Relaxed surfaces of CuSe (P63mc)

Miller indices refer to the conventional cell with roughly a = 3.9 Å, c = 6.4 Å. A slab's termination, or an adsorbate's site, needn't be the most stable one. Unless it was free, the lattice is the bulk crystal's, which may come from another functional.

A (10-12) slab (28 Cu and 28 Se atoms), relaxed in r2SCAN+rVV10 with the first 24 atoms held:
56
Lattice="7.4702 0 0 0 9.2087 0 0 0 29.5946" pbc="T T F"
Cu 0 5.521 11.674
Cu 3.735 5.521 11.674
Se 0 3.338 12.549
Se 3.735 3.338 12.549
Cu 1.868 8.61 13.209
Cu 5.603 8.61 13.209
Se 0 7.185 13.317
Se 3.735 7.185 13.317
Cu 1.868 3.248 13.976
Cu 5.603 3.248 13.976
Se 1.868 1.066 14.851
Se 5.603 1.066 14.851
Cu 0 6.338 15.511
Cu 3.735 6.338 15.511
Se 1.868 4.912 15.619
Se 5.603 4.912 15.619
Cu 0 0.976 16.278
Cu 3.735 0.976 16.278
Se 0 8.002 17.153
Se 3.735 8.002 17.153
Cu 1.868 4.065 17.813
Cu 5.603 4.065 17.813
Se 0 2.64 17.921
Se 3.735 2.64 17.921
Se 0 7.577 7.745
Se 3.735 7.577 7.745
Se 3.738 2.467 8.369
Se 7.467 2.467 8.369
Cu 0 0.212 9.054
Cu 3.735 0.212 9.054
Cu 1.868 7.637 9.19
Cu 5.603 7.64 9.187
Cu 1.868 3.475 9.278
Cu 5.603 3.477 9.29
Se 1.868 5.561 10.286
Se 5.603 5.567 10.289
Cu 0.002 1.88 10.754
Cu 3.733 1.88 10.754
Se 1.868 0.227 10.939
Se 5.603 0.231 10.941
Cu 5.603 7.856 18.625
Cu 1.868 7.965 18.586
Se 1.868 5.761 19.374
Se 5.603 5.636 19.551
Cu 0.004 1.808 20.126
Cu 3.731 1.808 20.126
Se 5.603 0.419 20.186
Se 1.868 0.354 20.257
Cu 0.075 5.588 20.985
Cu 3.66 5.588 20.985
Cu 5.603 7.521 21.289
Cu 1.868 7.505 21.358
Se 0.69 3.406 21.729
Se 3.046 3.406 21.729
Se 3.757 7.158 22.683
Se 7.448 7.158 22.683

A (21-34) slab (22 Cu and 22 Se atoms), relaxed in r2SCAN+rVV10 with the first 17 atoms held:
44
Lattice="9.2087 0 0 4.6638 8.775 0 0 0 25.3368" pbc="T T F"
Cu 3.189 0.062 10.663
Cu 6.278 2.457 10.989
Se 11.789 6.901 11.081
Se 1.006 0.521 11.408
Cu 10.125 2.86 11.643
Cu 4.006 5.255 11.969
Se 4.853 0.924 12.061
Se 7.942 3.319 12.388
Cu 7.853 5.657 12.622
Cu 10.942 8.052 12.949
Se 2.581 3.721 13.041
Se 5.67 6.116 13.368
Cu 5.58 8.455 13.602
Cu 4.006 2.075 13.929
Se 9.517 6.519 14.021
Se 7.942 0.139 14.347
Cu 7.853 2.477 14.582
Se 4.629 7.139 7.858
Se 3.186 0.863 7.951
Se 7.082 1.141 8.725
Cu 6.478 8.044 8.823
Se 10.057 3.769 9.203
Cu 2.859 2.717 9.286
Cu 5.75 5.805 9.344
Cu 4.907 1.366 9.373
Cu 13.189 8.337 9.811
Cu 8.572 2.189 10.028
Se 4.678 3.956 10.111
Cu 9.975 5.788 10.276
Se 7.777 6.458 10.367
Se 2.566 0.577 14.923
Cu 10.853 4.798 14.933
Se 5.676 3.026 15.229
Cu 5.31 5.336 15.564
Cu 8.531 7.6 15.914
Se 9.376 3.343 16.054
Cu 4.372 1.494 16.518
Cu 12.41 8.364 16.609
Se 3.198 5.167 16.687
Cu 1.681 1.722 16.841
Se 6.596 6.686 17.01
Se 10.227 8.404 17.297
Se 5.266 8.531 17.668
Se 3.288 3.102 17.89

A (0001) slab (8 Cu and 8 Se atoms), relaxed in r2SCAN+rVV10 with the first 8 atoms held:
16
Lattice="3.7351 0 0 0 6.4694 0 0 0 24.9088" pbc="T T F"
Se 1.868 1.078 10.347
Se 0 4.313 10.347
Cu 0 2.156 11.285
Cu 1.868 5.391 11.285
Se 0 2.156 13.623
Se 1.868 5.391 13.623
Cu 1.868 1.078 14.562
Cu 0 4.313 14.562
Se 0 2.155 7.096
Se 1.868 5.39 7.096
Cu 1.868 1.078 7.979
Cu 0 4.313 7.979
Cu 0 2.139 16.121
Cu 1.868 5.374 16.121
Se 1.868 1.062 17.029
Se 0 4.296 17.029

A (10-13) slab (28 Cu and 28 Se atoms), relaxed in r2SCAN+rVV10 with the first 26 atoms held:
56
Lattice="7.4702 0 0 1.8675 11.7097 0 0 0 27.114" pbc="T T F"
Se 3.735 10.416 10.818
Se 7.47 10.416 10.818
Cu 3.735 0.125 10.992
Cu 7.47 0.125 10.992
Se 1.868 4.114 11.12
Se 5.603 4.114 11.12
Cu 3.735 3.746 12.501
Cu 7.47 3.746 12.501
Se 1.868 7.735 12.628
Se 5.603 7.735 12.628
Cu 3.735 9.154 12.803
Cu 7.47 9.154 12.803
Se 3.735 1.434 12.93
Se 7.47 1.434 12.93
Cu 1.868 1.065 14.311
Cu 5.603 1.065 14.311
Se 3.735 5.055 14.439
Se 7.47 5.055 14.439
Cu 1.868 6.473 14.613
Cu 5.603 6.473 14.613
Se 3.735 10.463 14.74
Se 7.47 10.463 14.74
Cu 1.868 10.094 16.122
Cu 5.603 10.094 16.122
Se 1.868 2.374 16.249
Se 5.603 2.374 16.249
Se 1.87 9.22 7.297
Se 5.609 8.856 7.513
Se 3.739 1.218 8.553
Cu 3.635 8.908 8.843
Cu 7.579 8.916 8.847
Cu 1.886 10.889 8.797
Cu 5.598 10.624 8.917
Se 7.475 1.508 8.963
Se 3.738 6.628 9.28
Se 7.458 6.632 9.271
Cu 2.091 2.276 9.737
Cu 5.386 2.259 9.753
Cu 1.859 6.434 10.633
Cu 5.602 6.425 10.663
Cu 3.75 3.788 16.429
Cu 7.454 3.788 16.438
Se 1.867 7.784 16.497
Se 5.601 7.67 16.611
Cu 1.878 0.13 16.868
Cu 5.595 0.116 16.878
Cu 3.674 7.277 18.021
Cu 7.529 7.276 18.019
Se 1.873 11.382 18.198
Se 5.599 11.354 18.212
Se 3.05 5.004 18.329
Se 8.161 5.005 18.336
Cu 5.602 9.049 18.704
Cu 1.867 9.1 18.732
Se 3.734 8.491 19.993
Se 7.47 8.491 19.991

A (21-35) slab (24 Cu and 24 Se atoms), relaxed in r2SCAN+rVV10 with the first 20 atoms held:
48
Lattice="9.2087 0 0 2.2724 9.6173 0 0 0 24.8242" pbc="T T F"
Se 2.521 5.932 10.453
Se 5.61 0.125 10.602
Cu 7.793 3.961 10.646
Cu 3.947 7.771 10.795
Se 2.521 9.559 11.347
Se 5.61 3.751 11.496
Cu 7.793 7.587 11.54
Cu 1.674 1.78 11.689
Se 9.457 3.568 12.241
Cu 5.521 1.597 12.434
Se 5.61 7.378 12.39
Cu 1.674 5.407 12.583
Se 9.457 7.194 13.135
Se 3.338 1.387 13.284
Cu 5.521 5.223 13.328
Cu 10.883 9.033 13.477
Se 7.185 1.203 14.029
Se 3.338 5.014 14.178
Cu 5.521 8.85 14.222
Cu 8.61 3.043 14.371
Se 4.52 4.728 7.537
Se 9.892 8.434 7.678
Se 7.828 2.383 8.353
Se 4.834 8.445 8.372
Cu 5.738 6.363 8.585
Cu 6.259 3.962 8.793
Cu 2.617 8.156 8.816
Cu 9.924 6.705 9.182
Cu 7.719 0.293 9.54
Se 2.507 2.384 9.473
Se 7.78 6.113 9.69
Cu 3.475 0.349 9.824
Cu 3.966 4.224 9.793
Cu 9.435 2.228 9.905
Se 7.256 4.87 14.805
Se 3.349 8.7 15.002
Cu 3.249 2.8 15.202
Cu 8.562 6.777 15.264
Se 1.043 2.84 16.03
Cu 5.185 4.616 15.952
Cu 3.298 6.562 16.044
Se 6.765 8.147 16.096
Cu 6.52 0.768 16.259
Cu 9.378 0.782 16.31
Se 4.965 2.404 16.701
Se 10.281 6.833 16.853
Se 5.328 6.608 17.263
Se 10.215 9.108 17.61

A (11-26) slab (44 Cu and 44 Se atoms), relaxed in r2SCAN+rVV10 with the first 32 atoms held:
88
Lattice="12.981 0 0 0 12.9387 0 0 0 24.5112" pbc="T T F"
Cu 6.561 4.313 10.841
Cu 0.071 5.391 10.841
Cu 6.561 10.782 10.841
Cu 0.071 11.86 10.841
Se 10.966 4.313 10.974
Se 4.475 5.391 10.974
Se 10.966 10.782 10.974
Se 4.475 11.86 10.974
Cu 4.949 1.078 11.784
Cu 11.44 2.156 11.784
Cu 4.949 7.548 11.784
Cu 11.44 8.626 11.784
Se 9.354 1.078 11.917
Se 2.863 2.156 11.917
Se 9.354 7.548 11.917
Se 2.863 8.626 11.917
Cu 3.337 4.313 12.727
Cu 9.827 5.391 12.727
Cu 3.337 10.782 12.727
Cu 9.827 11.86 12.727
Se 7.742 4.313 12.86
Se 1.251 5.391 12.86
Se 7.742 10.782 12.86
Se 1.251 11.86 12.86
Cu 1.725 1.078 13.67
Cu 8.215 2.156 13.67
Cu 1.725 7.548 13.67
Cu 8.215 8.626 13.67
Se 6.13 1.078 13.802
Se 12.62 2.156 13.802
Se 6.13 7.548 13.802
Se 12.62 8.626 13.802
Se 4.337 4.181 6.995
Se 10.85 11.981 6.989
Se 12.258 4.741 7.596
Se 5.747 11.46 7.596
Se 2.699 1.005 7.876
Se 9.214 2.252 7.856
Se 3.272 7.815 8.129
Se 9.752 8.371 8.148
Cu 10.935 0.895 8.386
Cu 4.447 2.33 8.397
Cu 11.35 6.754 8.384
Cu 4.869 9.43 8.385
Cu 6.039 4.229 8.481
Cu 12.535 11.959 8.492
Cu 10.145 4.225 8.748
Cu 3.524 5.551 8.728
Cu 10.014 10.637 8.738
Cu 3.646 11.973 8.754
Se 1.234 4.435 9.046
Se 7.703 11.755 9.048
Se 8.015 5.257 9.109
Se 1.527 10.923 9.114
Cu 8.238 1.087 9.646
Cu 1.737 2.162 9.681
Cu 8.304 7.524 9.746
Cu 1.808 8.642 9.727
Se 12.624 1.119 10.02
Se 6.143 2.122 10.02
Se 12.721 7.618 10.123
Se 6.239 8.565 10.126
Cu 10.568 1.061 14.107
Cu 4.077 8.622 14.131
Cu 4.076 2.168 14.199
Cu 10.58 7.526 14.239
Cu 12.908 4.356 14.695
Cu 6.441 5.335 14.672
Cu 0.166 10.71 14.706
Se 4.611 10.846 14.72
Se 11.106 11.794 14.736
Cu 6.657 11.939 14.708
Se 4.32 4.431 14.876
Se 10.776 5.245 14.873
Cu 8.931 10.936 15.117
Cu 2.452 11.699 15.15
Cu 2.208 5.481 15.181
Cu 8.701 4.157 15.275
Cu 1.334 2.576 15.641
Cu 7.846 7.114 15.639
Se 2.911 0.949 15.868
Se 9.145 1.747 15.865
Se 2.629 7.938 15.864
Se 9.405 8.757 15.879
Se 1.504 10.012 16.508
Se 7.997 12.623 16.514
Se 0.92 4.472 16.829
Se 7.367 5.234 16.834

A (10-17) slab (48 Cu and 48 Se atoms), relaxed in r2SCAN+rVV10 with the first 36 atoms held:
96
Lattice="7.4702 0 0 1.8675 23.5721 0 0 0 24.6341" pbc="T T F"
Cu 1.868 15.053 10.37
Cu 5.603 15.053 10.37
Se 1.868 10.649 10.667
Se 5.603 10.649 10.667
Se 1.868 21.917 10.817
Se 5.603 21.917 10.817
Cu 3.735 0.677 11.119
Cu 7.47 0.677 11.119
Cu 3.735 11.945 11.269
Cu 7.47 11.945 11.269
Se 3.735 7.542 11.567
Se 7.47 7.542 11.567
Se 3.735 18.81 11.716
Se 7.47 18.81 11.716
Cu 3.735 21.142 12.018
Cu 7.47 21.142 12.018
Cu 1.868 8.838 12.168
Cu 5.603 8.838 12.168
Se 1.868 4.434 12.466
Se 5.603 4.434 12.466
Se 1.868 15.703 12.616
Se 5.603 15.703 12.616
Cu 1.868 18.035 12.918
Cu 5.603 18.035 12.918
Cu 3.735 5.731 13.068
Cu 7.47 5.731 13.068
Se 3.735 1.327 13.365
Se 7.47 1.327 13.365
Se 3.735 12.595 13.515
Se 7.47 12.595 13.515
Cu 3.735 14.928 13.817
Cu 7.47 14.928 13.817
Cu 1.868 2.624 13.967
Cu 5.603 2.624 13.967
Se 3.735 21.792 14.264
Se 7.47 21.792 14.264
Se 1.87 22.932 6.738
Se 3.734 10.454 6.98
Se 7.472 10.452 6.981
Se 5.61 23.362 7.263
Se 3.768 20.007 8.044
Cu 1.602 0.281 8.089
Cu 5.88 0.293 8.087
Se 1.865 7.589 8.119
Se 5.604 7.585 8.149
Se 7.441 20.044 8.087
Cu 1.868 9.897 8.329
Cu 5.603 9.894 8.326
Cu 1.886 21.335 8.501
Cu 5.584 21.394 8.504
Se 7.468 4.547 8.947
Se 3.733 4.557 8.933
Cu 3.737 11.669 8.871
Cu 7.469 11.669 8.871
Se 1.864 16.875 8.914
Se 5.607 16.912 8.944
Cu 3.726 6.838 9.276
Cu 7.479 6.828 9.278
Cu 3.718 18.153 9.428
Cu 7.489 18.164 9.425
Se 3.736 13.811 9.773
Se 7.469 13.81 9.775
Se 1.887 1.534 10.018
Se 5.584 1.534 10.018
Cu 1.873 3.88 10.132
Cu 5.593 3.882 10.133
Cu 3.735 8.221 13.96
Cu 7.469 8.224 13.96
Cu 3.734 19.471 14.138
Cu 7.473 19.483 14.135
Se 1.868 9.518 14.441
Se 5.602 9.522 14.438
Cu 1.868 11.836 14.792
Cu 5.602 11.838 14.795
Cu 1.864 5.025 14.923
Cu 5.604 5.129 14.866
Cu 1.87 23.049 14.936
Cu 5.599 23.049 14.944
Cu 1.867 16.344 15.035
Cu 5.603 16.348 15.034
Se 1.867 18.665 15.283
Se 5.605 18.667 15.28
Se 3.711 6.389 15.415
Se 7.493 6.393 15.416
Cu 3.78 1.868 15.826
Cu 7.424 1.872 15.827
Cu 3.73 13.22 16.047
Cu 7.475 13.218 16.045
Se 7.469 15.55 16.187
Se 3.737 15.552 16.186
Se 5.6 3.303 16.302
Se 1.868 3.141 16.355
Se 1.867 12.291 17.078
Se 5.602 12.312 17.077
Se 6.285 23.564 17.144
Se 8.658 23.562 17.136

A (10-16) slab (44 Cu and 44 Se atoms), relaxed in r2SCAN+rVV10 with the first 32 atoms held:
88
Lattice="7.4702 0 0 0 20.4847 0 0 0 25.3776" pbc="T T F"
Cu 1.868 1.093 11.064
Cu 5.603 1.093 11.064
Se 1.868 7.97 11.209
Se 5.603 7.97 11.209
Cu 1.868 10.314 11.409
Cu 5.603 10.314 11.409
Se 1.868 17.191 11.554
Se 5.603 17.191 11.554
Cu 0 18.513 12.099
Cu 3.735 18.513 12.099
Se 0 4.906 12.244
Se 3.735 4.906 12.244
Cu 0 7.249 12.444
Cu 3.735 7.249 12.444
Se 0 14.127 12.589
Se 3.735 14.127 12.589
Cu 1.868 15.448 13.133
Cu 5.603 15.448 13.133
Se 1.868 1.841 13.279
Se 5.603 1.841 13.279
Cu 1.868 4.184 13.478
Cu 5.603 4.184 13.478
Se 1.868 11.062 13.624
Se 5.603 11.062 13.624
Cu 0 12.384 14.168
Cu 3.735 12.384 14.168
Se 0 19.261 14.314
Se 3.735 19.261 14.314
Cu 0 1.12 14.513
Cu 3.735 1.12 14.513
Se 0 7.997 14.659
Se 3.735 7.997 14.659
Se 5.604 19.913 6.822
Se 1.868 19.969 6.803
Se 5.606 8.863 7.066
Se 1.873 9.332 7.579
Se 3.739 17.068 8.105
Se 7.464 17.063 8.062
Cu 0.016 19.38 8.151
Cu 3.72 19.385 8.153
Cu 4.016 9.845 8.385
Cu 7.198 9.837 8.389
Se 0.029 6.019 8.521
Se 3.706 6.044 8.553
Cu 1.864 0.724 8.686
Cu 5.606 0.698 8.685
Cu 1.854 7.416 8.905
Cu 5.613 7.351 8.909
Se 1.866 14.137 9.044
Se 5.601 14.118 9.06
Cu 1.854 16.441 9.316
Cu 5.614 16.42 9.324
Se 1.868 2.914 9.499
Se 5.601 2.892 9.483
Cu 3.746 4.218 9.949
Cu 7.459 4.216 9.952
Se 0.02 11.142 10.28
Se 3.715 11.14 10.279
Cu 0.007 13.483 10.262
Cu 3.725 13.484 10.264
Se 0.001 20.223 10.458
Se 3.734 20.224 10.462
Cu -0.001 5.67 14.632
Cu 3.737 5.683 14.627
Cu 7.469 14.821 15.032
Cu 3.737 14.937 14.951
Cu 1.864 9.284 15.284
Cu 5.605 9.284 15.277
Se 1.84 16.219 15.371
Se 5.631 16.222 15.368
Cu 1.865 18.546 15.64
Cu 5.605 18.547 15.64
Cu 1.868 2.601 15.682
Cu 5.602 2.598 15.682
Se 1.87 4.928 15.821
Se 5.601 4.926 15.823
Cu 1.916 11.717 16.059
Cu 5.554 11.72 16.06
Se 0 13.003 16.538
Se 3.733 13.176 16.468
Cu 3.737 19.999 16.785
Cu 7.469 20.004 16.797
Se 3.734 1.85 16.862
Se 0.001 1.855 16.86
Se 4.924 9.9 17.45
Se 2.548 9.902 17.458
Se 1.869 19.166 17.889
Se 5.601 19.159 17.89
